Relaxed structures: Pm-3n V3Sn(100) on Fm-3m NaH(100)

1 cell of V3Sn(100) on 2 of NaH(100), with [001] along [001]; the film is strained by −3.4% and −3.4% in the plane and +3.3% along its normal. The learned potential PET-MAD placed the film on the substrate, for up to three pairs of terminations. DFT then relaxed up to 6 Å on each side of the interface, with the rest of the substrate held and the rest of the film rigid, and the same atoms of each slab alone.

The interface (16 H, 16 Na, 5 Sn and 15 V atoms), relaxed in r2SCAN+rVV10:
52
Lattice="3.3651 3.3651 0 -3.3651 3.3651 0 0 0 44.8" pbc="T T F"
H -0.002 0.004 7.014
Na -1.68 1.683 7.035
H -0.002 3.369 7.014
Na -1.68 5.048 7.035
H -1.68 1.69 9.41
H 1.685 1.69 9.41
Na -3.355 3.372 9.404
Na 0.01 3.372 9.404
H 0 0 11.778
Na -1.683 1.683 11.778
Na 1.683 1.683 11.778
H 0 3.365 11.778
Na 0 0 14.157
H -1.683 1.683 14.157
H 1.683 1.683 14.157
Na 0 3.365 14.157
H 0 0 16.537
Na -1.683 1.683 16.537
Na 1.683 1.683 16.537
H 0 3.365 16.537
Na 0 0 18.916
H -1.683 1.683 18.916
H 1.683 1.683 18.916
Na 0 3.365 18.916
Na -1.684 5.045 21.207
H -0.001 3.363 21.254
Na 1.682 5.045 21.35
H 0 6.727 21.34
H -1.678 1.679 23.506
Na -0.002 6.72 23.853
Na -0.009 3.348 24.483
H -1.694 5.027 25.301
Sn 1.673 5.027 26.515
V -2.505 4.215 26.84
V -0.882 5.838 26.838
V -0.01 3.344 27.895
V 2.465 4.234 29.129
V 0.882 5.818 29.131
Sn -1.692 5.026 29.269
V -0.011 3.341 30.477
V -2.492 4.226 31.742
Sn 1.671 5.023 31.74
V -0.892 5.824 31.744
V -0.012 3.341 32.982
Sn -1.693 5.024 34.232
V 2.468 4.227 34.269
V 0.876 5.818 34.273
V -0.013 3.339 35.604
V -2.42 4.298 36.757
V -0.971 5.747 36.763
Sn 1.671 5.022 36.895
V -0.02 3.348 37.902

The strained slab of Pm-3n V3Sn(100) alone (5 Sn and 15 V atoms), relaxed in r2SCAN+rVV10:
20
Lattice="3.3651 3.3651 0 -3.3651 3.3651 0 0 0 25.6" pbc="T T F"
Sn 1.683 5.016 6.924
V -2.621 4.077 7.59
V -0.742 5.955 7.591
V 0 3.333 8.486
V 2.479 4.221 9.71
V 0.887 5.812 9.71
Sn -1.682 5.016 9.903
V -0.001 3.332 11.081
V -2.483 4.218 12.347
Sn 1.68 5.015 12.344
V -0.883 5.816 12.348
V -0.003 3.333 13.586
Sn -1.684 5.016 14.837
V 2.477 4.22 14.874
V 0.885 5.811 14.877
V -0.004 3.331 16.209
V -2.411 4.29 17.362
V -0.962 5.739 17.368
Sn 1.68 5.014 17.499
V -0.011 3.34 18.506

The interface (16 H, 16 Na, 5 Sn and 15 V atoms), relaxed in r2SCAN+rVV10:
52
Lattice="3.3651 3.3651 0 -3.3651 3.3651 0 0 0 44.8" pbc="T T F"
H -0.002 0.004 7.203
Na -1.68 1.683 7.224
H -0.002 3.369 7.203
Na -1.68 5.048 7.224
H -1.68 1.69 9.599
H 1.685 1.69 9.599
Na -3.355 3.372 9.593
Na 0.01 3.372 9.593
H 0 0 11.967
Na -1.683 1.683 11.967
Na 1.683 1.683 11.967
H 0 3.365 11.967
Na 0 0 14.346
H -1.683 1.683 14.346
H 1.683 1.683 14.346
Na 0 3.365 14.346
H 0 0 16.726
Na -1.683 1.683 16.726
Na 1.683 1.683 16.726
H 0 3.365 16.726
Na 0 0 19.105
H -1.683 1.683 19.105
H 1.683 1.683 19.105
Na 0 3.365 19.105
Na -1.679 5.047 21.437
Na -1.678 1.683 21.45
H -3.362 3.364 21.489
H 0.004 3.366 21.483
H -1.673 1.685 23.605
Na 0.01 3.366 23.918
Na -3.356 3.366 23.983
H -1.674 5.046 24.331
V -1.669 5.047 26.222
Sn -0.033 3.318 27.289
V 2.598 4.055 27.387
V 0.705 5.948 27.385
V -1.728 4.988 28.619
V -0.827 2.521 29.925
V 0.752 4.1 29.923
Sn -0.041 6.672 29.944
V -1.722 4.992 31.19
Sn -0.04 3.31 32.461
V 2.526 4.106 32.459
V 0.76 5.874 32.458
V -1.731 4.986 33.728
Sn -0.042 6.662 34.905
V -0.83 2.511 35.036
V 0.747 4.088 35.055
V -1.73 4.987 36.28
V 2.634 3.971 37.405
V 0.624 5.983 37.408
Sn -0.055 3.296 37.707

The strained slab of Pm-3n V3Sn(100) alone (5 Sn and 15 V atoms), relaxed in r2SCAN+rVV10:
20
Lattice="3.3651 3.3651 0 -3.3651 3.3651 0 0 0 25.6" pbc="T T F"
V -1.713 4.997 7.066
Sn -0.032 3.312 8.066
V 2.591 4.053 8.213
V 0.707 5.937 8.211
V -1.713 4.996 9.356
V -0.822 2.523 10.721
V 0.76 4.105 10.718
Sn -0.032 6.679 10.75
V -1.714 4.995 12.003
Sn -0.027 3.318 13.257
V 2.538 4.114 13.255
V 0.773 5.883 13.254
V -1.718 4.994 14.524
Sn -0.029 6.67 15.701
V -0.818 2.52 15.832
V 0.759 4.097 15.851
V -1.718 4.995 17.076
V 2.646 3.979 18.201
V 0.637 5.992 18.205
Sn -0.043 3.304 18.503
